Relaxed surfaces of ScInRh2 (P63/mmc)

Miller indices refer to the conventional cell with roughly a = 4.3 Å, c = 8.3 Å. A slab's termination, or an adsorbate's site, needn't be the most stable one. Unless it was free, the lattice is the bulk crystal's, which may come from another functional.

A (0001) slab (4 In, 8 Rh and 4 Sc atoms), relaxed in r2SCAN with the first 6 atoms held:
16
Lattice="4.4762 0 0 -2.2381 3.8765 0 0 0 30.0053" pbc="T T F"
In 0 0 12.272
Rh 0 2.584 12.98
Sc 2.238 1.292 14.329
Rh 0 2.584 15.677
In 0 0 16.385
Rh 2.238 1.292 17.094
In 0 0 7.538
Rh 0 2.584 7.963
Rh 2.238 1.292 8.629
Sc 0 2.584 10.348
Rh 2.238 1.292 11.361
Sc 0 2.584 18.427
Rh 2.238 1.292 19.786
In 0 0 20.528
Rh 0 2.584 21.312
Sc 2.238 1.292 22.264

A (0001) slab (8 In, 16 Rh and 8 Sc atoms), relaxed in r2SCAN:
32
Lattice="4.4762 0 0 0 7.753 0 0 0 31.3536" pbc="T T F"
Sc 2.238 6.748 7.942
Rh 0 5.358 8.771
In 2.238 3.901 8.953
Rh 2.238 1.28 9.151
In 0 0.04 9.835
Rh 0 2.743 9.911
Rh 2.238 6.338 10.376
Sc 0 4.903 11.465
Sc 2.238 1.34 11.695
Rh 0 2.507 12.737
Rh 2.238 6.407 12.995
In 2.238 3.812 13.637
In 0 7.721 13.633
Rh 0 5.117 14.245
Rh 2.238 1.261 14.414
Sc 0 2.565 15.606
Sc 2.238 6.442 15.748
Rh 0 5.137 16.94
Rh 2.238 1.24 17.108
In 2.238 3.845 17.72
In 0 7.689 17.717
Rh 0 2.531 18.359
Rh 2.238 6.384 18.617
Sc 0 5.216 19.658
Sc 2.238 1.026 19.889
Rh 0 2.461 20.978
Rh 2.238 6.62 21.442
In 2.238 3.916 21.519
Rh 0 5.157 22.202
In 0 0.025 22.401
Rh 2.238 1.481 22.583
Sc 0 2.871 23.412

A (10-13) slab (20 In, 40 Rh and 20 Sc atoms), relaxed in r2SCAN with the first 26 atoms held:
80
Lattice="8.9523 0 0 2.2381 14.2451 0 0 0 26.0937" pbc="T T F"
Sc 4.476 8.049 10.995
Sc 8.952 8.049 10.995
Rh 2.238 12.81 11.013
Rh 6.714 12.81 11.013
In 2.238 10.291 11.927
In 6.714 10.291 11.927
Rh 2.238 7.772 12.842
Rh 6.714 7.772 12.842
Rh 4.476 3.05 12.879
Rh 8.952 3.05 12.879
Sc 4.476 12.534 12.86
Sc 8.952 12.534 12.86
In 2.238 1.586 13.047
In 6.714 1.586 13.047
Rh 4.476 0.122 13.215
Rh 8.952 0.122 13.215
Sc 2.238 4.884 13.233
Sc 6.714 4.884 13.233
Rh 4.476 9.646 13.252
Rh 8.952 9.646 13.252
In 4.476 7.127 14.166
In 8.952 7.127 14.166
Rh 4.476 4.608 15.08
Rh 8.952 4.608 15.08
Sc 2.238 9.369 15.099
Sc 6.714 9.369 15.099
In 8.952 3.132 7.874
In 6.78 7.649 8.198
In 2.178 7.661 8.206
Rh 4.477 0.525 8.542
Rh 8.955 5.969 8.53
Rh 8.953 0.423 8.571
Sc 2.536 4.53 8.612
Sc 6.417 4.527 8.613
Rh 4.485 9.062 8.603
Rh 6.711 1.748 8.705
Rh 2.243 1.751 8.702
Rh 8.951 9.024 8.68
Rh 4.477 6.362 8.811
Sc 2.279 10.919 9.001
Sc 6.671 10.87 8.996
In 4.5 13.381 9.469
In 8.929 13.366 9.455
Rh 4.475 10.912 10.511
Rh 8.952 10.904 10.485
Rh 2.222 6.237 10.641
Rh 6.732 6.239 10.636
Sc 8.95 1.412 10.748
Sc 4.478 1.485 10.721
In 8.952 4.757 10.846
Rh 2.25 3.23 10.881
Rh 6.703 3.231 10.884
In 4.477 4.822 10.976
In 2.237 12.596 15.117
In 6.714 12.661 15.248
Rh 4.465 14.188 15.212
Rh 8.963 14.187 15.21
Sc 4.479 1.761 15.346
Sc 8.951 1.688 15.373
Rh 4.492 11.181 15.453
Rh 8.934 11.179 15.458
Rh 2.239 6.506 15.583
Rh 6.714 6.514 15.608
In 2.214 4.037 16.625
In 6.738 4.052 16.639
Sc 4.436 6.499 17.093
Sc 8.996 6.548 17.097
Rh 2.237 11.056 17.283
Rh 2.233 1.422 17.392
Rh 6.718 1.425 17.388
Rh 6.716 8.394 17.414
Rh 4.476 2.75 17.523
Rh 2.23 8.356 17.491
Sc 4.179 12.888 17.481
Sc 9.25 12.891 17.481
Rh 8.951 2.648 17.551
Rh 6.711 11.449 17.563
In 4.537 9.757 17.888
In 8.887 9.769 17.896
In 4.476 0.041 18.219

A (10-12) slab (16 In, 32 Rh and 16 Sc atoms), relaxed in r2SCAN:
64
Lattice="4.4762 0 0 0 22.6087 0 0 0 26.2158" pbc="T T F"
Rh 0 1.3 7.654
Rh 2.238 2.535 7.778
In 0 5.665 8.446
In 0 16.907 8.433
In 2.238 22.606 8.538
Rh 2.238 18.36 8.636
Rh 2.238 7.14 8.746
Sc 0 8.856 8.832
Sc 0 20.092 8.793
In 2.238 11.797 8.877
Rh 2.238 4.512 9.278
Rh 2.238 15.65 9.263
Sc 0 13.961 9.511
Sc 0 2.612 9.648
Rh 0 11.211 10.097
Rh 0 22.45 10.065
Rh 2.238 9.391 10.246
Rh 2.238 20.517 10.245
Sc 2.238 17.813 11.095
Rh 0 4.852 11.183
Sc 2.238 6.739 11.221
Rh 0 15.99 11.162
In 2.238 14.573 11.676
In 2.238 3.495 11.797
In 0 20.395 11.822
In 0 9.122 11.868
Sc 2.238 0.178 11.95
Rh 0 13.103 12.098
Rh 0 1.952 12.177
Sc 2.238 11.416 12.286
Rh 0 17.932 12.989
Rh 0 6.684 13.064
Rh 2.238 8.676 13.227
Rh 2.238 19.923 13.152
Sc 0 15.192 13.929
Rh 2.238 2.046 14.039
Rh 2.238 13.504 14.118
Sc 0 3.821 14.266
In 2.238 17.486 14.348
In 0 0.503 14.419
In 2.238 6.212 14.394
In 0 12.034 14.54
Sc 0 19.868 14.995
Rh 2.238 21.755 15.033
Sc 0 8.794 15.121
Rh 2.238 10.617 15.054
Rh 0 6.09 15.971
Rh 0 17.216 15.97
Rh 2.238 15.396 16.119
Rh 2.238 4.157 16.151
Sc 2.238 1.387 16.567
Sc 2.238 12.646 16.705
Rh 0 22.095 16.937
Rh 0 10.957 16.953
In 0 14.81 17.339
Sc 2.238 6.515 17.423
Sc 2.238 17.751 17.384
Rh 0 19.467 17.47
Rh 0 8.247 17.58
In 0 4.001 17.677
In 2.238 9.7 17.782
In 2.238 20.942 17.77
Rh 0 1.464 18.437
Rh 2.238 2.698 18.562

A (10-11) slab (12 In, 24 Rh and 12 Sc atoms), relaxed in r2SCAN:
48
Lattice="4.4762 0 0 0 18.1887 0 0 0 25.42" pbc="T T F"
In 0 3.697 7.397
Sc 2.238 1.07 8.223
Sc 0 10.186 8.287
Rh 0 17.549 8.644
Rh 2.238 8.537 8.695
Rh 2.238 3.73 8.758
In 0 7.081 8.901
In 2.238 16.077 8.866
Rh 0 12.789 9.182
Rh 0 1.92 9.424
Rh 2.238 11.101 9.494
Rh 2.238 6.09 10.032
Rh 0 15.173 10.029
Sc 0 4.535 10.721
Sc 2.238 13.435 10.899
In 2.238 2.247 10.979
Sc 0 17.843 11.138
Sc 2.238 8.717 11.198
In 0 11.14 11.157
Rh 0 6.989 11.749
Rh 2.238 16.034 11.689
Rh 0 2.241 12.344
Rh 2.238 11.25 12.583
In 2.238 5.79 12.71
In 0 14.884 12.71
Rh 2.238 0.329 12.837
Rh 0 9.338 13.076
Rh 0 4.591 13.671
Rh 2.238 13.734 13.731
Sc 2.238 2.862 14.222
In 0 0.44 14.263
Sc 0 11.926 14.282
In 2.238 9.333 14.441
Sc 2.238 16.333 14.521
Sc 0 7.045 14.699
Rh 2.238 5.49 15.388
Rh 0 14.595 15.391
Rh 2.238 0.479 15.926
Rh 0 9.659 15.996
Rh 0 16.979 16.238
In 0 4.498 16.519
In 2.238 13.691 16.554
Rh 2.238 3.042 16.726
Rh 2.238 7.85 16.662
Rh 0 12.219 16.776
Sc 0 1.393 17.133
Sc 2.238 10.509 17.197
In 0 7.882 18.023

A (10-16) slab (16 In, 32 Rh and 16 Sc atoms), relaxed in r2SCAN with the first 29 atoms held:
64
Lattice="4.4762 0 0 0 24.6709 0 0 0 26.5124" pbc="T T F"
Sc 0 5.866 11.306
Rh 0 14.097 11.328
Rh 0 22.305 11.285
In 0 11.424 11.522
In 2.238 23.76 11.522
Rh 0 8.752 11.716
Sc 0 16.983 11.737
Rh 0 0.543 11.759
Sc 2.238 2.211 12.599
Rh 2.238 10.442 12.621
Rh 2.238 18.651 12.578
In 2.238 7.77 12.815
In 0 20.105 12.815
Rh 2.238 5.097 13.008
Sc 2.238 13.328 13.03
Rh 2.238 21.559 13.052
Rh 0 6.788 13.913
Rh 0 14.996 13.87
Sc 0 23.227 13.892
In 0 4.115 14.107
In 2.238 16.45 14.107
Rh 0 1.442 14.301
Sc 0 9.674 14.323
Rh 0 17.905 14.344
Rh 2.238 3.133 15.206
Rh 2.238 11.341 15.163
Sc 2.238 19.573 15.184
In 2.238 0.46 15.4
In 0 12.796 15.4
In 2.238 22.472 7.419
Rh 2.238 0.348 7.676
Sc 2.238 3.331 8.188
Rh 2.238 20.017 8.246
In 0 18.687 8.38
In 2.238 6.462 8.599
Rh 0 4.927 8.768
Rh 0 21.556 8.751
Sc 0 24.257 8.972
Rh 0 7.643 9.395
Rh 0 16.313 9.508
Rh 2.238 17.759 9.814
In 2.238 14.958 9.892
Rh 2.238 1.312 9.97
Sc 2.238 9.401 10.21
In 0 2.733 10.277
Rh 2.238 4.241 10.499
Sc 2.238 20.562 10.546
Rh 2.238 12.473 10.679
Rh 2.238 22.393 15.552
Sc 2.238 5.987 15.672
Rh 2.238 14.293 15.727
Rh 0 24.047 16.24
Sc 0 15.876 16.256
Rh 0 7.637 16.434
Rh 0 18.919 16.595
Sc 0 2.497 16.706
In 2.238 9.14 16.694
In 0 21.483 16.818
Rh 0 10.629 17.032
Sc 2.238 12.162 17.491
Rh 2.238 4.224 17.557
Rh 2.238 6.936 18.197
In 0 5.389 18.375
Sc 0 8.48 18.716

A (20-23) slab (14 In, 28 Rh and 14 Sc atoms), relaxed in r2SCAN with the first 17 atoms held:
56
Lattice="4.4762 0 0 2.2381 20.1486 0 0 0 26.2434" pbc="T T F"
In 2.238 15.674 11.539
Rh 4.476 0.954 12.212
Sc 2.238 7.652 12.198
Rh 4.476 14.349 12.185
In 4.476 10.077 12.33
Rh 4.476 19.2 12.449
Rh 4.476 5.805 12.475
Sc 2.238 12.503 12.462
In 2.238 4.481 13.122
Rh 4.476 3.156 13.768
Rh 2.238 9.91 13.794
Sc 4.476 16.607 13.781
In 2.238 19.033 13.913
Sc 2.238 1.31 14.045
Rh 4.476 8.007 14.032
Rh 2.238 14.761 14.058
In 4.476 13.436 14.704
In 4.476 3.275 7.58
Rh 2.238 14.302 7.69
Rh 4.476 13.069 7.758
Sc 2.238 0.559 7.919
In 4.476 17.477 7.951
Rh 2.238 18.953 8.077
Rh 2.238 3.079 8.941
In 2.238 11.983 8.906
Rh 2.238 16.445 8.938
Rh 4.476 1.168 9.258
Sc 4.476 9.51 9.389
In 4.476 6.325 9.605
Rh 2.238 7.758 9.638
Sc 4.476 14.641 9.554
Rh 4.476 11.984 10.426
Rh 2.238 5.204 10.569
Sc 2.238 18.83 10.627
In 2.238 1.197 10.838
Rh 2.238 10.121 10.808
Rh 4.476 17.04 10.809
Sc 4.476 3.506 10.977
Sc 4.476 5.492 15.263
In 2.238 7.817 15.41
Rh 2.238 12.059 15.354
Rh 4.476 18.831 15.49
Rh 2.238 3.675 15.681
Sc 4.476 10.276 15.742
Rh 2.238 16.987 15.764
Rh 2.238 1.091 16.585
In 4.476 2.564 16.62
Sc 2.238 14.299 16.728
Sc 2.238 19.488 16.86
Rh 4.476 7.622 17.023
Rh 2.238 5.84 17.064
In 4.476 16.563 17.079
Rh 4.476 12.625 17.214
Rh 4.476 10.004 18.24
In 2.238 11.475 18.191
Sc 2.238 8.251 18.359
